Relaxed structures from a DFT study of CO2 adsorbed on Al-terminated RuAl(100)

They can include metastable forms and reference structures, such as a clean host or a free molecule. Learned potentials proposed many of the starting structures, and made any amorphous part.

A slab (Al48CO2Ru36), relaxed in rev-vdW-DF2 with the first 48 atoms held:
87
Lattice="10.7907 0 0 -4.1503 9.9606 0 0 0 25" pbc="T T F"
Al 0 0 6
Al 4.15 0.83 6
Al 8.3 1.66 6
Al 1.66 2.49 6
Al 5.81 3.32 6
Al -0.83 4.15 6
Al 3.32 4.98 6
Al 7.471 5.81 6
Al 0.83 6.64 6
Al 4.98 7.471 6
Al -1.66 8.3 6
Al 2.49 9.131 6
Ru 2.075 0.415 7.496
Ru 6.225 1.245 7.496
Ru -0.415 2.075 7.496
Ru 3.735 2.905 7.496
Ru 7.886 3.735 7.496
Ru 1.245 4.565 7.496
Ru 5.395 5.395 7.496
Ru -1.245 6.225 7.496
Ru 2.905 7.056 7.496
Ru 7.055 7.886 7.496
Ru 0.415 8.716 7.496
Ru 4.565 9.546 7.496
Al 0 0 8.993
Al 4.15 0.83 8.993
Al 8.3 1.66 8.993
Al 1.66 2.49 8.993
Al 5.81 3.32 8.993
Al -0.83 4.15 8.993
Al 3.32 4.98 8.993
Al 7.471 5.81 8.993
Al 0.83 6.64 8.993
Al 4.98 7.471 8.993
Al -1.66 8.3 8.993
Al 2.49 9.131 8.993
Ru 2.075 0.415 10.489
Ru 6.225 1.245 10.489
Ru -0.415 2.075 10.489
Ru 3.735 2.905 10.489
Ru 7.886 3.735 10.489
Ru 1.245 4.565 10.489
Ru 5.395 5.395 10.489
Ru -1.245 6.225 10.489
Ru 2.905 7.056 10.489
Ru 7.055 7.886 10.489
Ru 0.415 8.716 10.489
Ru 4.565 9.546 10.489
Al 10.786 0.005 11.958
Al 4.155 0.841 11.973
Al 8.291 1.658 11.966
Al 1.669 2.492 11.966
Al 5.806 3.309 11.973
Al -0.825 4.145 11.958
Al 3.312 5.004 12.001
Al 7.451 5.799 11.95
Al 0.845 6.642 11.969
Al 4.965 7.468 11.969
Al -1.641 8.312 11.95
Al 2.498 9.107 12.001
Ru 2.072 0.418 13.523
Ru -0.415 2.075 13.504
Ru 7.888 3.733 13.523
Ru 1.255 4.568 13.526
Ru 5.379 5.391 13.521
Ru -1.287 6.215 13.478
Ru 7.098 7.896 13.478
Ru 0.432 8.72 13.521
Ru 4.555 9.543 13.527
Ru 6.227 1.236 13.558
Ru 3.734 2.914 13.558
Ru 2.905 7.056 13.769
Al 10.779 0.002 14.775
Al 4.14 0.822 14.793
Al 8.315 1.658 14.791
Al 1.645 2.492 14.791
Al 5.821 3.328 14.793
Al -0.819 4.149 14.775
Al 7.442 5.804 14.775
Al 0.688 6.612 14.751
Al 5.122 7.499 14.751
Al -1.632 8.307 14.775
Al 3.335 4.889 14.964
Al 2.475 9.222 14.964
C 2.905 7.056 15.855
O 3.132 5.948 16.523
O 2.679 8.163 16.523

A slab (Al48CO2Ru36), relaxed in rev-vdW-DF2 with the first 48 atoms held:
87
Lattice="10.7907 0 0 -4.1503 9.9606 0 0 0 25" pbc="T T F"
Al 0 0 6
Al 4.15 0.83 6
Al 8.3 1.66 6
Al 1.66 2.49 6
Al 5.81 3.32 6
Al -0.83 4.15 6
Al 3.32 4.98 6
Al 7.471 5.81 6
Al 0.83 6.64 6
Al 4.98 7.471 6
Al -1.66 8.3 6
Al 2.49 9.131 6
Ru 2.075 0.415 7.496
Ru 6.225 1.245 7.496
Ru -0.415 2.075 7.496
Ru 3.735 2.905 7.496
Ru 7.886 3.735 7.496
Ru 1.245 4.565 7.496
Ru 5.395 5.395 7.496
Ru -1.245 6.225 7.496
Ru 2.905 7.056 7.496
Ru 7.055 7.886 7.496
Ru 0.415 8.716 7.496
Ru 4.565 9.546 7.496
Al 0 0 8.993
Al 4.15 0.83 8.993
Al 8.3 1.66 8.993
Al 1.66 2.49 8.993
Al 5.81 3.32 8.993
Al -0.83 4.15 8.993
Al 3.32 4.98 8.993
Al 7.471 5.81 8.993
Al 0.83 6.64 8.993
Al 4.98 7.471 8.993
Al -1.66 8.3 8.993
Al 2.49 9.131 8.993
Ru 2.075 0.415 10.489
Ru 6.225 1.245 10.489
Ru -0.415 2.075 10.489
Ru 3.735 2.905 10.489
Ru 7.886 3.735 10.489
Ru 1.245 4.565 10.489
Ru 5.395 5.395 10.489
Ru -1.245 6.225 10.489
Ru 2.905 7.056 10.489
Ru 7.055 7.886 10.489
Ru 0.415 8.716 10.489
Ru 4.565 9.546 10.489
Al 4.152 0.823 11.969
Al 8.307 1.662 11.972
Al 1.656 2.499 11.97
Al 5.806 3.331 11.974
Al -0.821 4.116 11.975
Al 3.336 4.991 11.986
Al 7.435 5.809 11.979
Al 0.862 6.649 11.978
Al 4.968 7.46 11.989
Al -1.668 8.326 11.96
Al 2.493 9.119 11.977
Al 6.638 9.957 11.976
Ru -1.244 6.217 13.401
Ru 2.072 0.434 13.512
Ru 6.225 1.241 13.516
Ru 3.741 2.903 13.53
Ru 7.892 3.762 13.513
Ru 1.235 4.59 13.518
Ru 4.565 9.546 13.533
Ru -0.415 2.078 13.552
Ru 5.414 5.4 13.587
Ru 2.884 7.049 13.584
Ru 7.061 7.859 13.556
Ru 0.414 8.685 13.552
Al 4.148 0.813 14.786
Al 8.292 1.689 14.786
Al 1.656 2.522 14.791
Al 5.836 3.316 14.794
Al 3.308 4.968 14.805
Al 4.975 7.475 14.817
Al -1.664 8.313 14.751
Al 2.486 9.135 14.807
Al -4.141 9.948 14.791
Al -0.825 4.133 14.895
Al 7.521 5.799 14.964
Al 0.785 6.613 14.964
C -1.112 5.567 16.332
O -2.334 5.943 16.623
O -0.132 6.385 16.625

A slab (Al48CO2Ru36), relaxed in rev-vdW-DF2 with the first 48 atoms held:
87
Lattice="10.7907 0 0 -4.1503 9.9606 0 0 0 25" pbc="T T F"
Al 0 0 6
Al 4.15 0.83 6
Al 8.3 1.66 6
Al 1.66 2.49 6
Al 5.81 3.32 6
Al -0.83 4.15 6
Al 3.32 4.98 6
Al 7.471 5.81 6
Al 0.83 6.64 6
Al 4.98 7.471 6
Al -1.66 8.3 6
Al 2.49 9.131 6
Ru 2.075 0.415 7.496
Ru 6.225 1.245 7.496
Ru -0.415 2.075 7.496
Ru 3.735 2.905 7.496
Ru 7.886 3.735 7.496
Ru 1.245 4.565 7.496
Ru 5.395 5.395 7.496
Ru -1.245 6.225 7.496
Ru 2.905 7.056 7.496
Ru 7.055 7.886 7.496
Ru 0.415 8.716 7.496
Ru 4.565 9.546 7.496
Al 0 0 8.993
Al 4.15 0.83 8.993
Al 8.3 1.66 8.993
Al 1.66 2.49 8.993
Al 5.81 3.32 8.993
Al -0.83 4.15 8.993
Al 3.32 4.98 8.993
Al 7.471 5.81 8.993
Al 0.83 6.64 8.993
Al 4.98 7.471 8.993
Al -1.66 8.3 8.993
Al 2.49 9.131 8.993
Ru 2.075 0.415 10.489
Ru 6.225 1.245 10.489
Ru -0.415 2.075 10.489
Ru 3.735 2.905 10.489
Ru 7.886 3.735 10.489
Ru 1.245 4.565 10.489
Ru 5.395 5.395 10.489
Ru -1.245 6.225 10.489
Ru 2.905 7.056 10.489
Ru 7.055 7.886 10.489
Ru 0.415 8.716 10.489
Ru 4.565 9.546 10.489
Al 4.147 0.836 11.958
Al 8.304 1.66 11.952
Al 1.667 2.489 11.958
Al 5.802 3.355 11.982
Al -0.834 4.151 11.953
Al 3.356 4.986 11.982
Al 7.448 5.809 12.006
Al 0.829 6.644 11.952
Al 4.988 7.449 12.006
Al -1.677 8.295 11.969
Al 2.492 9.127 11.953
Al 6.642 9.943 11.969
Ru 2.079 0.421 13.504
Ru 6.224 1.238 13.487
Ru -0.407 2.064 13.51
Ru 3.749 2.925 13.543
Ru 7.888 3.735 13.504
Ru 1.239 4.561 13.487
Ru -1.221 6.225 13.526
Ru 2.903 7.058 13.504
Ru 7.036 7.857 13.544
Ru 0.402 8.718 13.51
Ru 4.556 9.568 13.526
Ru 5.442 5.465 13.931
Al 4.147 0.829 14.779
Al 8.303 1.681 14.776
Al 1.66 2.487 14.779
Al 5.849 3.224 14.801
Al -0.811 4.121 14.766
Al 3.216 4.979 14.801
Al 0.849 6.65 14.776
Al -1.687 8.306 14.777
Al 2.456 9.137 14.766
Al -4.135 9.938 14.777
Al 7.707 5.747 14.959
Al 4.831 7.665 14.959
C 5.749 5.926 15.978
O 6.846 5.56 16.598
O 4.99 6.797 16.598
